Relaxed point defects in CuCd2AlS4 (Pmn21)

Each is one defect in a periodic cell, named by the atoms that it adds and removes. Nearby atoms may have rearranged, and its site needn't be the most stable one. Unless it was free, the lattice is the bulk crystal's, which may come from another functional.

S in place of one Cu atom (Al8Cd16Cu7S33, charge +1), loosely relaxed in r2SCAN:
64
Lattice="7.8035 6.8515 -6.4768 7.8035 -6.8515 -6.4768 -7.8035 6.8515 -6.4768" pbc="T T T"
Al 7.8 5.597 -16.171
Cu 3.936 5.779 -16.203
S 5.856 4.625 -15.5
S 9.745 4.637 -15.49
S 3.895 7.838 -15.184
Cu 7.753 1.03 -12.953
Al 4.028 1.059 -13.019
Cd 5.867 4.63 -12.969
Cd 9.75 4.614 -12.954
Cd 1.99 4.773 -13.037
Al 11.561 1.116 -12.948
Al 3.91 7.977 -12.937
Cd 1.949 11.411 -12.925
S 2.167 2.252 -12.4
S 5.844 2.167 -12.276
S 9.664 2.154 -12.281
S 1.981 8.96 -12.279
S 3.912 -0.942 -12.035
S 11.66 -0.928 -12.021
S -0.026 5.809 -11.98
S 3.942 5.935 -11.99
S 7.808 5.866 -11.875
S 0.004 12.563 -11.896
Cd 1.869 2.155 -9.757
Cd -1.889 9.042 -9.782
Cu 3.866 -1.08 -9.73
Al 7.789 -1.131 -9.743
Cd -1.936 2.171 -9.727
Cd 5.868 2.235 -9.72
Cd 9.74 2.197 -9.735
Al -0.004 5.667 -9.733
Cu 3.895 5.752 -9.7
Cd 1.929 9.047 -9.74
Al 7.839 5.595 -9.644
S 5.865 -2.129 -9.066
S 9.728 -2.11 -9.074
S -1.916 4.637 -9.078
S 1.923 4.623 -9.128
S 5.887 4.695 -9.002
S 9.767 4.655 -9.006
S -0.02 0.832 -8.781
S 7.793 0.901 -8.776
S 3.882 1.007 -8.768
S 0.006 7.708 -8.783
S -3.88 7.813 -8.778
S 3.906 7.824 -8.72
S 7.924 -5.113 -6.962
Cd 1.958 4.626 -6.586
Cd 5.78 -2.168 -6.539
Cu -0.002 1.049 -6.486
Cu 7.793 1.048 -6.474
Al 3.886 1.14 -6.513
Cd -1.971 4.585 -6.542
Cd 5.832 4.614 -6.443
S 1.964 2.175 -5.885
S 5.541 -4.578 -5.771
S -1.968 2.146 -5.818
S 5.805 2.141 -5.842
S 3.857 -0.888 -5.545
S -0.012 5.796 -5.514
Cd 2.176 2.394 -3.4
Cu 3.93 -1.123 -3.261
Cd -2.076 2.331 -3.306
S 0.102 1.044 -2.463

S in place of one Cd atom (Al8Cd15Cu8S33, charge +1, atomic moments summing to 0.8 μB), relaxed in r2SCAN:
64
Lattice="7.8035 6.8515 -6.4768 7.8035 -6.8515 -6.4768 -7.8035 6.8515 -6.4768" pbc="T T T"
Al 7.865 5.59 -16.253
S 9.756 4.595 -15.561
S 5.899 4.738 -15.559
S 3.989 7.896 -15.245
Cu 0.092 1.08 -12.988
Cu 7.779 1.1 -12.971
Al 3.847 1.178 -13.026
Cd 5.819 4.617 -13.009
Cd 9.767 4.575 -13.002
Cd 1.964 4.666 -12.962
Al 3.927 8.016 -12.988
Cd 1.984 11.474 -13.019
Al 11.718 1.145 -12.937
S 1.959 2.224 -12.464
S 9.787 2.146 -12.289
S 5.786 2.167 -12.338
S 1.988 9.017 -12.349
S 3.885 -0.874 -12.055
S 7.801 -0.98 -11.98
S 11.697 -0.914 -12.034
S 7.803 5.81 -11.991
S -0.016 5.886 -11.98
S 3.926 5.978 -12.042
S 0.002 12.686 -12
Cu 3.925 -1.154 -9.768
Cd 5.783 2.244 -9.825
Cd -1.859 2.299 -9.766
Cd 1.938 8.992 -9.808
Cd -1.953 9.126 -9.805
Al 7.795 -1.111 -9.736
Cu 11.686 -1.046 -9.745
Cd 9.735 2.194 -9.741
Al 7.804 5.678 -9.739
Al 0.021 5.773 -9.722
Cu 3.875 5.839 -9.718
S 1.932 1.742 -9.381
S 5.89 -2.158 -9.054
S 9.721 -2.095 -9.055
S -1.888 4.714 -9.055
S 5.859 4.675 -9.085
S 9.723 4.659 -9.081
S 1.944 4.816 -9.112
S 7.708 0.953 -8.813
S -3.888 7.849 -8.802
S -0.046 7.829 -8.791
S 0.172 0.805 -8.68
S 3.688 0.854 -8.689
S 3.938 7.901 -8.72
Cd 1.947 4.684 -6.614
Cd 5.861 -2.238 -6.5
Cu 7.794 1.082 -6.509
Cd 5.811 4.639 -6.538
Cd -1.966 4.664 -6.512
Cu 0.028 1.074 -6.416
Al 3.816 1.15 -6.352
S 5.781 2.166 -5.89
S 5.855 -4.699 -5.816
S -1.962 2.194 -5.847
S 1.941 2.236 -5.768
S 3.885 -0.939 -5.552
Cd -1.911 2.243 -3.302
Cu 3.898 -1.099 -3.247
Cd 1.922 2.285 -3.195
S -0.014 0.881 -2.339

S in place of one Al atom (Al7Cd16Cu8S33, charge +1), loosely relaxed in r2SCAN:
64
Lattice="7.8035 6.8515 -6.4768 7.8035 -6.8515 -6.4768 -7.8035 6.8515 -6.4768" pbc="T T T"
S 7.803 5.861 -18.462
Cu 3.928 5.748 -16.185
Al 7.801 5.721 -16.215
S 5.905 4.644 -15.553
S 9.701 4.654 -15.551
S 3.898 7.839 -15.222
Cu 7.805 0.994 -12.996
Al 3.885 1.154 -12.958
Al 11.721 1.155 -12.955
Cd 1.983 4.633 -12.996
Cd 5.853 4.621 -13.007
Cd 9.751 4.62 -13.004
Al 3.915 8.002 -12.974
Cd 1.962 11.496 -12.999
S 5.847 2.146 -12.348
S 9.759 2.146 -12.345
S 1.976 2.19 -12.296
S 1.986 9.029 -12.322
S 3.878 -0.887 -12.008
S 11.728 -0.891 -12.014
S 0.004 5.911 -12.043
S 3.925 5.949 -12.045
S 7.801 5.859 -11.989
Cd 5.862 2.203 -9.789
Cd 9.748 2.203 -9.785
Cd -1.975 9.051 -9.791
Cd 1.982 9.066 -9.795
Al 7.8 -1.169 -9.716
Cu 3.877 -1.094 -9.704
Cd -1.96 2.261 -9.743
Cd 1.943 2.258 -9.749
Al 7.798 5.72 -9.741
Cu 4.057 5.812 -9.729
S 0.03 5.606 -9.587
S 5.872 -2.162 -9.056
S 9.73 -2.165 -9.067
S 5.923 4.648 -9.065
S 9.669 4.645 -9.065
S -2.23 4.709 -9.059
S 2.205 4.732 -9.059
S -0.005 0.933 -8.811
S 7.803 0.9 -8.807
S 3.897 1.004 -8.751
S 0.015 7.578 -8.78
S -3.929 7.89 -8.738
S 3.926 7.893 -8.735
Cu 7.804 -5.758 -6.489
Cd 5.82 -2.219 -6.504
Cu -0.002 1.081 -6.511
Cu 7.805 1.053 -6.531
Al 3.886 1.151 -6.501
Cd -2.029 4.63 -6.532
Cd 2.015 4.634 -6.51
Cd 5.845 4.639 -6.52
S 5.827 -4.664 -5.818
S -1.976 2.179 -5.842
S 1.973 2.18 -5.847
S 5.817 2.174 -5.842
S 3.872 -0.899 -5.568
S -0.009 5.78 -5.503
Cu 3.736 -1.046 -3.251
Cd -1.907 2.25 -3.302
Cd 1.901 2.243 -3.305
S -0.004 0.909 -2.312

Cu in place of one S atom (Al8Cd16Cu9S31, charge +3), loosely relaxed in r2SCAN:
64
Lattice="7.8035 6.8515 -6.4768 7.8035 -6.8515 -6.4768 -7.8035 6.8515 -6.4768" pbc="T T T"
S 7.905 5.87 -18.443
Al 7.828 5.711 -16.194
Cu 3.951 5.872 -16.195
S 5.879 4.707 -15.6
S 9.74 4.705 -15.535
S 3.89 7.899 -15.142
Cd 1.859 5.359 -13.158
Al 4.832 0.786 -13.108
Cd 5.836 4.752 -13.1
Cu 7.632 1.089 -12.954
Cd 9.749 4.623 -12.988
Cd 2.012 11.426 -12.982
Al 11.634 1.174 -12.944
Cu 0.057 7.919 -12.93
Al 3.944 8.038 -12.893
S 9.697 2.165 -12.321
S 2.006 9.019 -12.24
S 5.924 2.384 -12.127
S 7.763 -0.989 -11.985
S 3.947 -0.889 -12.005
S 11.722 -0.86 -11.995
S 7.799 5.851 -11.969
S 3.924 5.967 -11.987
S -0.157 5.875 -11.894
Cd -1.813 9.165 -9.913
Cd 9.757 2.154 -9.812
Cu 3.907 -1.093 -9.706
Al 7.771 -1.077 -9.738
Cd -1.987 2.249 -9.747
Al 7.704 5.645 -9.747
Al -0.041 5.73 -9.657
Cu -3.748 5.837 -9.737
Cu 3.899 5.833 -9.707
Cd 1.932 9.099 -9.696
Cd 5.851 2.256 -9.58
S 9.732 -2.053 -9.082
Cd 1.836 2.309 -9.105
S 9.672 4.673 -9.058
S 1.925 4.76 -9.072
S 5.889 -2.121 -9.048
S -1.925 4.677 -8.984
S 5.803 4.71 -9.028
S -0.113 0.885 -8.752
S -0.046 7.793 -8.755
S 7.825 0.935 -8.747
S 3.878 0.976 -8.718
S 3.906 7.886 -8.712
S -3.766 7.983 -8.667
Cu 7.211 -6.052 -6.608
Cd 5.751 -2.198 -6.536
Cu 0.065 1.069 -6.455
Al 3.931 1.149 -6.461
Cd 1.995 4.745 -6.509
Cd 5.864 4.706 -6.487
Cd -1.951 4.485 -6.445
S 2.005 2.238 -5.861
S 5.854 2.216 -5.913
S 5.72 -4.621 -5.794
S -1.91 2.107 -5.751
S 3.857 -0.883 -5.515
Cd 1.849 2.457 -3.362
Cd -2.007 2.318 -3.245
S -0.016 0.883 -2.295
Cu 2.091 0.097 -2.232

Cu in place of one S atom (Al8Cd16Cu9S31, charge -1), loosely relaxed in r2SCAN:
64
Lattice="7.8035 6.8515 -6.4768 7.8035 -6.8515 -6.4768 -7.8035 6.8515 -6.4768" pbc="T T T"
Al 7.801 5.681 -16.183
S 5.884 4.634 -15.563
S 9.732 4.682 -15.513
S 3.918 7.813 -15.203
Al 3.875 1.148 -12.95
Al 11.738 1.128 -12.953
Cd 5.736 4.624 -13.007
Cd 9.915 4.635 -12.96
Cd 1.447 4.846 -12.962
Cd 1.988 11.48 -13.02
Cu 0.047 1.061 -12.934
Al 3.889 7.921 -12.949
Cu 7.83 1.136 -12.744
S 1.992 2.207 -12.345
S 5.789 2.182 -12.262
S 1.999 9.01 -12.265
S 9.864 2.194 -12.235
S 3.709 5.854 -12.085
S 3.886 -0.909 -12.012
S 7.819 5.758 -12.015
S 0.013 12.654 -11.968
Cu -1.407 6.734 -11.608
Cu 11.72 -1.108 -9.77
Cd 1.882 2.284 -9.83
Al 7.798 5.689 -9.754
Cu -3.827 5.772 -9.761
Cu 3.79 5.766 -9.773
Al -0.229 5.947 -9.754
Al 7.813 -1.228 -9.747
Cu 3.887 -1.059 -9.711
Cd -1.939 2.242 -9.747
Cd 5.84 2.22 -9.732
Cd 9.77 2.211 -9.709
Cd -1.852 8.975 -9.716
Cd 1.916 9.067 -9.697
S 1.743 4.758 -9.191
S 5.85 -2.188 -9.119
S 9.763 -2.175 -9.125
S 5.845 4.7 -9.114
S 9.727 4.683 -9.087
S -1.979 4.633 -8.925
S 0.001 0.89 -8.8
S 7.796 0.87 -8.839
S 3.842 1.036 -8.755
S -3.905 7.845 -8.732
S 3.909 7.831 -8.731
S 0.063 7.861 -8.517
Cd 6.594 -2.322 -6.578
Cu 7.897 1.231 -6.607
Cd 1.919 4.62 -6.648
Cd 5.847 4.679 -6.575
Cu 0.017 1.002 -6.498
Al 3.879 1.129 -6.507
Cd -1.99 4.547 -6.414
S 5.826 2.165 -5.866
S 5.842 -4.719 -5.81
S -1.988 2.055 -5.794
S 1.975 2.157 -5.839
S 4.145 -0.923 -5.601
S 3.874 5.899 -5.597
S -0.002 5.823 -5.51
Cd 1.942 2.238 -3.264
Cd -1.925 2.205 -3.248
S 0.015 0.871 -2.31

Cu in place of one S atom (Al8Cd16Cu9S31, charge -3), relaxed in r2SCAN:
64
Lattice="7.8035 6.8515 -6.4768 7.8035 -6.8515 -6.4768 -7.8035 6.8515 -6.4768" pbc="T T T"
Al 7.804 5.76 -16.201
S 5.864 4.808 -15.512
S 9.748 4.807 -15.52
S 3.652 7.986 -15.296
Cd 1.383 4.197 -13.13
Cd 2.048 11.637 -13.116
Al 3.966 1.104 -13.015
Al 11.651 1.114 -13.01
Al 3.759 7.956 -13.038
Cd 5.648 4.714 -12.931
Cd 9.907 4.682 -12.944
Cu 7.804 1.129 -12.769
S 5.756 2.252 -12.365
S 2.015 1.91 -12.259
S 9.849 2.236 -12.337
Cu 0.086 6.154 -12.274
Cu -0.003 8.479 -12.278
S 3.547 5.889 -12.171
S 2.109 9.269 -12.179
S 4.031 -0.932 -12.058
S 11.6 -0.923 -12.05
S 7.792 5.787 -12.018
S -0.009 12.593 -11.984
S 7.803 -0.984 -11.796
Al 0.014 5.933 -9.969
Cu 3.778 5.773 -9.868
Cd 6.462 2.213 -9.75
Cu 3.97 -0.984 -9.736
Cu 11.644 -0.981 -9.725
Cd 9.141 2.192 -9.708
Cd -2.073 2.259 -9.749
Cd 2.083 2.267 -9.729
Al 7.798 5.7 -9.746
Cd -1.87 9.163 -9.605
Cd 1.867 9.156 -9.623
Al 7.817 -1.291 -9.49
S 9.819 -2.358 -9.183
S 5.805 -2.322 -9.152
S -1.842 4.712 -9.095
S 1.857 4.712 -9.076
S 5.815 4.787 -9.147
S 9.778 4.779 -9.145
S 0.002 0.994 -8.891
S 4.171 1.13 -8.826
S -3.86 7.817 -8.797
S 3.861 7.83 -8.792
S 0.001 7.808 -8.591
S 7.875 0.267 -7.855
Cd 6.319 -2.505 -6.573
Cu -0.009 0.984 -6.583
Al 4.037 1.102 -6.573
Cd -1.847 4.586 -6.557
Cd 5.754 4.757 -6.642
Cu 7.792 -5.887 -6.536
Cd 1.863 4.6 -6.537
S -2.027 2.055 -5.958
S 2.025 2.052 -5.977
S 5.792 -4.888 -5.806
S 4.202 -0.971 -5.694
S 5.692 2.392 -5.694
Cu 4.028 -1.095 -3.381
Cd -1.983 2.131 -3.411
Cd 1.983 2.092 -3.437
S -0.003 0.924 -2.371

Cu in place of one S atom (Al8Cd16Cu9S31, charge +2, atomic moments summing to 0.5 μB), loosely relaxed in r2SCAN:
64
Lattice="7.8035 6.8515 -6.4768 7.8035 -6.8515 -6.4768 -7.8035 6.8515 -6.4768" pbc="T T T"
S 7.882 5.878 -18.435
Al 7.813 5.703 -16.187
Cu 3.934 5.832 -16.187
S 5.88 4.673 -15.598
S 9.709 4.698 -15.482
S 3.895 7.872 -15.152
Al 5.004 0.607 -13.213
Cd 5.837 4.694 -13.089
Cd 1.885 5.251 -13.108
Cd 2.008 11.423 -12.969
Cu 7.655 1.077 -12.94
Al 11.65 1.187 -12.942
Cd 9.711 4.64 -12.933
Cu 0.056 7.908 -12.931
Al 3.943 8.047 -12.905
S 9.731 2.18 -12.306
S 1.996 9.009 -12.257
S 5.882 2.356 -12.138
S 11.716 -0.852 -11.992
S 3.945 5.979 -11.989
S 7.828 -1.003 -11.939
S 3.808 -0.834 -11.945
S -0.147 5.867 -11.9
S 7.756 5.889 -11.949
Cd -1.811 9.095 -9.881
Cd 9.753 2.147 -9.792
Cd -1.999 2.251 -9.762
Cu -3.57 5.991 -9.752
Cu 3.861 -1.106 -9.685
Al 7.783 -1.086 -9.708
Al -0.034 5.734 -9.654
Al 7.663 5.654 -9.724
Cu 3.903 5.856 -9.706
Cd 1.954 9.111 -9.718
Cd 5.853 2.264 -9.624
Cd 1.855 2.286 -9.168
S 5.877 -2.122 -9.053
S 1.94 4.748 -9.116
S 9.722 -2.086 -9.041
S 9.599 4.641 -9.043
S -1.903 4.662 -8.987
S 5.774 4.712 -8.994
S -0.116 0.887 -8.762
S 0.021 7.791 -8.753
S 7.811 0.936 -8.74
S 3.898 0.969 -8.719
S 3.923 7.9 -8.71
S -3.849 8.079 -8.664
Cu 7.241 -6.037 -6.608
Cd 5.727 -2.169 -6.543
Cu -0.008 1.091 -6.46
Al 3.909 1.168 -6.472
Cd 2.007 4.747 -6.545
Cd 5.857 4.693 -6.456
Cd -2.012 4.639 -6.407
S 1.97 2.244 -5.925
S 5.839 2.208 -5.897
S 5.741 -4.603 -5.81
S -1.949 2.201 -5.781
S 3.844 -0.857 -5.503
Cd 1.95 2.431 -3.424
Cd -1.965 2.307 -3.258
Cu 2.094 0.023 -2.289
S 0.001 0.901 -2.301

Cu in place of one S atom (Al8Cd16Cu9S31, charge -2, atomic moments summing to 0.6 μB), relaxed in r2SCAN:
64
Lattice="7.8035 6.8515 -6.4768 7.8035 -6.8515 -6.4768 -7.8035 6.8515 -6.4768" pbc="T T T"
Al 7.803 5.755 -16.183
S 5.865 4.792 -15.496
S 9.743 4.794 -15.499
S 3.675 7.96 -15.294
Cd 1.49 4.367 -13.118
Cd 2.028 11.628 -13.103
Al 3.957 1.126 -12.979
Al 11.654 1.134 -12.979
Al 3.797 7.942 -13.044
Cd 5.694 4.658 -12.917
Cd 9.893 4.653 -12.92
Cu 7.806 1.092 -12.839
Cu -0.008 8.623 -12.475
S 2.003 2.014 -12.285
S 5.797 2.208 -12.289
S 9.81 2.205 -12.283
Cu 0.035 6.261 -12.295
S 3.598 5.879 -12.157
S 2.109 9.231 -12.192
S 3.992 -0.922 -12.044
S 11.622 -0.913 -12.04
S 7.797 5.795 -12.007
S -0.002 12.621 -11.968
S 7.802 -1.007 -11.84
Al 0.007 5.904 -9.966
Cd -2.057 2.255 -9.751
Cu 3.8 5.764 -9.844
Cu 3.959 -1.005 -9.73
Cu 11.654 -1.004 -9.724
Cd 6.418 2.185 -9.657
Cd 2.061 2.257 -9.743
Al 7.8 5.703 -9.739
Al 7.808 -1.374 -9.574
Cd 9.188 2.176 -9.649
Cd -1.897 9.165 -9.617
Cd 1.897 9.167 -9.621
S 5.798 -2.357 -9.178
S 9.817 -2.371 -9.196
S -1.849 4.709 -9.104
S 1.857 4.71 -9.096
S 5.83 4.759 -9.137
S 9.77 4.755 -9.138
S 0 0.988 -8.875
S 4.137 1.106 -8.819
S -3.857 7.816 -8.76
S 3.859 7.822 -8.76
S 0.001 7.817 -8.657
S 7.832 0.23 -7.971
Cd 6.298 -2.437 -6.609
Cu -0.007 0.991 -6.574
Al 3.999 1.09 -6.57
Cd -1.889 4.594 -6.564
Cd 1.896 4.603 -6.554
Cd 5.774 4.773 -6.626
Cu 7.8 -5.857 -6.514
S -2.023 2.065 -5.955
S 2.018 2.066 -5.963
S 5.804 -4.819 -5.818
S 4.186 -0.974 -5.678
S 5.683 2.376 -5.712
Cu 4.005 -1.097 -3.361
Cd -1.985 2.084 -3.409
Cd 1.986 2.065 -3.42
S -0.001 0.914 -2.348

Cu in place of one Al atom (Al7Cd16Cu9S32, charge -2), relaxed in r2SCAN:
64
Lattice="7.8035 6.8515 -6.4768 7.8035 -6.8515 -6.4768 -7.8035 6.8515 -6.4768" pbc="T T T"
Al 7.801 5.713 -16.205
S 5.879 4.683 -15.567
S 9.725 4.684 -15.567
S 3.901 7.837 -15.205
Cu 7.797 1.097 -12.976
Al 3.886 1.15 -12.97
Al 11.719 1.151 -12.971
Cd 5.818 4.624 -13.024
Cd 9.79 4.623 -13.023
Cd 1.889 4.657 -12.983
Al 3.903 7.988 -12.955
Cd 1.995 11.469 -12.986
S 1.978 2.167 -12.31
S 5.802 2.178 -12.293
S 9.803 2.178 -12.294
S 1.984 9.019 -12.308
S 7.803 -1.014 -11.992
S 3.92 -0.901 -12.033
S 11.687 -0.9 -12.033
S 7.803 5.822 -11.987
S 0 5.856 -11.984
S 3.905 5.936 -12.033
S -0.001 12.678 -11.988
Al 7.802 -1.155 -9.751
Cd 5.843 2.226 -9.75
Cd 9.759 2.225 -9.753
Cu 3.907 -1.079 -9.736
Cu 11.699 -1.08 -9.736
Cd -1.953 2.303 -9.731
Cd 1.948 2.302 -9.732
Cu -3.905 5.749 -9.711
Cu -0.001 5.693 -9.705
Al 7.801 5.699 -9.73
Cu 3.89 5.753 -9.717
Cd -1.856 9.025 -9.739
Cd 1.852 9.027 -9.736
S 5.882 -2.175 -9.081
S 9.723 -2.176 -9.082
S -1.98 4.683 -9.086
S 1.975 4.681 -9.084
S 5.897 4.683 -9.063
S 9.704 4.681 -9.061
S -0.002 0.913 -8.817
S 7.802 0.911 -8.829
S -0.002 7.761 -8.751
S 3.898 0.985 -8.727
S -3.909 7.866 -8.743
S 3.905 7.865 -8.744
Cd -1.958 4.631 -6.623
Cd 1.959 4.631 -6.621
Cu 7.801 -5.781 -6.489
Cd 5.914 -2.194 -6.505
Cu 7.807 1.023 -6.513
Cu -0.002 1.061 -6.508
Al 3.898 1.136 -6.476
Cd 5.807 4.618 -6.511
S 5.823 -4.685 -5.832
S -1.979 2.163 -5.824
S 1.977 2.163 -5.825
S 5.818 2.168 -5.834
S 3.897 -0.916 -5.554
Cd -1.945 2.227 -3.286
Cd 1.941 2.226 -3.287
S -0.002 0.902 -2.324

Cu in place of one Al atom (Al7Cd16Cu9S32, charge -1, atomic moments summing to 0.9 μB), relaxed in r2SCAN:
64
Lattice="7.8035 6.8515 -6.4768 7.8035 -6.8515 -6.4768 -7.8035 6.8515 -6.4768" pbc="T T T"
S 7.802 5.835 -18.462
Al 7.802 5.716 -16.206
S 5.885 4.67 -15.563
S 9.719 4.67 -15.563
S 3.919 7.853 -15.215
Al 3.885 1.145 -12.965
Cu 7.8 1.08 -12.967
Al 11.719 1.146 -12.966
Cd 1.93 4.643 -13.002
Cd 5.827 4.622 -13.017
Cd 9.78 4.622 -13.017
Al 3.911 7.993 -12.96
Cd 1.981 11.465 -12.984
S 1.975 2.17 -12.312
S 5.805 2.172 -12.294
S 9.799 2.172 -12.295
S 1.984 9.007 -12.295
S 7.803 -1.017 -11.983
S 3.909 -0.908 -12.032
S 11.697 -0.906 -12.031
S -0.001 5.811 -12.007
S 7.803 5.833 -11.986
S 3.914 5.941 -12.037
Cd 9.754 2.218 -9.75
Al 7.802 -1.161 -9.741
Cu 3.895 -1.076 -9.729
Cu 11.71 -1.076 -9.729
Cd 5.848 2.218 -9.748
Cd -1.94 2.312 -9.747
Cd 1.938 2.309 -9.748
Cu 0.001 5.679 -9.727
Al 7.801 5.707 -9.731
Cu 3.918 5.76 -9.714
Cd -1.873 9.021 -9.726
Cd 1.865 9.02 -9.724
S 5.874 -2.171 -9.086
S 9.73 -2.171 -9.086
S -1.992 4.724 -9.096
S 1.991 4.718 -9.094
S 5.904 4.674 -9.06
S 9.7 4.674 -9.059
S -0.002 0.924 -8.817
S 7.802 0.898 -8.808
S 3.882 1 -8.737
S -0.006 7.724 -8.727
S -3.918 7.869 -8.74
S 3.912 7.869 -8.741
Cd -1.963 4.644 -6.609
Cd 1.964 4.643 -6.609
Cu 7.802 -5.779 -6.492
Cd 5.871 -2.208 -6.525
Cu 7.805 1.013 -6.491
Cu -0.001 1.064 -6.509
Al 3.89 1.141 -6.482
Cd 5.821 4.614 -6.509
S 5.825 -4.681 -5.834
S -1.976 2.18 -5.84
S 1.973 2.181 -5.84
S 5.817 2.156 -5.82
S 3.888 -0.911 -5.559
Cd -1.939 2.23 -3.298
Cd 1.934 2.23 -3.297
Cu 3.878 -1.094 -3.234
S -0.002 0.909 -2.326

Cd in place of one S atom (Al8Cd17Cu8S31, charge -2), loosely relaxed in r2SCAN:
64
Lattice="7.8035 6.8515 -6.4768 7.8035 -6.8515 -6.4768 -7.8035 6.8515 -6.4768" pbc="T T T"
S 7.84 5.82 -18.434
Cu 4.044 5.94 -16.265
Al 7.815 5.713 -16.15
S 5.885 4.673 -15.573
S 9.756 4.675 -15.597
S 3.98 7.991 -15.237
Cd 1.664 4.553 -13.058
Cd 9.786 4.626 -13.055
Al 3.952 0.882 -13.048
Cu 7.774 1.114 -12.997
Al 11.627 1.168 -13.02
Cd 5.703 4.575 -13.015
Al 3.915 7.958 -12.981
Cd 2.068 11.55 -13.014
S 2.016 9.064 -12.374
Cd 1.766 1.964 -12.309
S 5.8 2.121 -12.348
S 9.744 2.184 -12.314
S 11.757 -0.86 -12.085
S 3.765 5.904 -12.091
S 7.762 5.708 -12.001
S -0.045 6.092 -11.9
Cd -1.923 9.087 -9.864
Al 7.838 -1.053 -9.811
Cd -1.721 2.195 -9.778
Cd 5.685 2.204 -9.821
Cd 9.739 2.218 -9.762
Cd 1.743 2.359 -9.753
Al 7.793 5.645 -9.763
Cu 3.841 5.816 -9.779
Cd 1.942 9.085 -9.841
Cu 3.967 -1.024 -9.721
Al 0.058 5.769 -9.677
S 9.809 -1.882 -9.264
S 5.961 -2.121 -9.057
S -1.855 4.655 -9.126
S 5.839 4.677 -9.135
S 9.728 4.678 -9.082
S 7.721 1.001 -8.87
S 1.936 4.813 -8.87
S -3.742 7.721 -8.871
S 0.021 7.848 -8.803
S 3.921 7.919 -8.789
S 3.78 1.028 -8.695
Cd 9.83 -4.409 -8.596
S -0.023 0.796 -8.579
Cu 7.172 -6.11 -6.682
Cu 7.81 1.212 -6.579
Cd -1.806 4.424 -6.608
Cd 5.839 4.657 -6.606
Cd 5.995 -2.178 -6.511
Al 3.842 1.163 -6.453
Cu 0.178 1.017 -6.298
Cd 1.994 4.502 -6.316
S 5.801 2.231 -5.913
S 5.706 -4.638 -5.832
S -1.931 2.034 -5.799
S 3.936 -0.959 -5.638
S -0.008 5.875 -5.582
S 2.032 2.125 -5.545
S -3.675 5.696 -5.546
Cu 3.924 -1.164 -3.363
Cd -1.89 2.299 -3.29
S -0.043 0.843 -2.364

Cd in place of one S atom (Al8Cd17Cu8S31, charge -4), loosely relaxed in r2SCAN:
64
Lattice="7.8035 6.8515 -6.4768 7.8035 -6.8515 -6.4768 -7.8035 6.8515 -6.4768" pbc="T T T"
S 7.765 5.899 -18.453
Al 7.757 5.691 -16.177
Cu 4.011 5.84 -16.19
S 9.723 4.677 -15.611
S 5.872 4.658 -15.487
S 3.962 7.963 -15.233
Cd 4.518 3.924 -13.063
Cd 9.633 4.696 -13.054
Cd 1.965 11.709 -13.089
Al 4.155 1.004 -12.966
Cu 8.095 1.047 -13.045
Al 11.738 1.188 -12.978
Cd 1.826 4.815 -12.977
Al 3.963 8.133 -12.969
S 2.01 9.21 -12.423
S 6.162 1.956 -12.33
S 9.894 2.24 -12.281
Cd 2.088 2.261 -12.247
S 7.511 5.564 -12.136
S 11.766 -0.858 -12.049
S -0.106 6.091 -11.91
S 3.865 6.26 -11.876
Cd 5.689 2.158 -9.883
Al 7.676 5.588 -9.94
Cd 1.942 9.097 -9.886
Cu 3.946 -1.063 -9.752
Al 7.839 -1.083 -9.799
Cd -1.747 2.17 -9.798
Cd -1.982 9.116 -9.804
Cd 9.737 2.233 -9.744
Cd 1.857 2.376 -9.706
Al 0.064 5.763 -9.685
Cu 3.831 5.845 -9.629
S 9.759 -2.015 -9.249
S -1.859 4.654 -9.167
S 9.653 4.703 -9.153
S 5.949 -2.141 -9.075
S 5.785 4.593 -9.115
S 7.749 0.967 -8.846
S 1.914 4.842 -8.789
S -3.771 7.699 -8.818
S 0.036 7.845 -8.838
S 0.013 0.815 -8.653
S 3.846 0.959 -8.665
S 3.906 7.987 -8.74
Cd 9.629 -4.559 -8.453
Cu 7.764 -5.798 -6.715
Cu 7.852 1.226 -6.557
Cd -1.82 4.574 -6.65
Cd 5.852 4.652 -6.592
Cd 5.97 -2.25 -6.519
Al 3.874 1.107 -6.435
Cu 0.137 0.865 -6.338
Cd 2.041 4.425 -6.235
S 5.86 -4.694 -5.858
S -1.841 2.185 -5.909
S 5.802 2.209 -5.874
S 3.909 -1.022 -5.649
S 2.02 2.022 -5.592
S -3.741 5.736 -5.577
S 0.062 5.838 -5.572
Cu 3.9 -1.15 -3.372
Cd -1.936 2.286 -3.395
S -0.202 0.738 -2.528
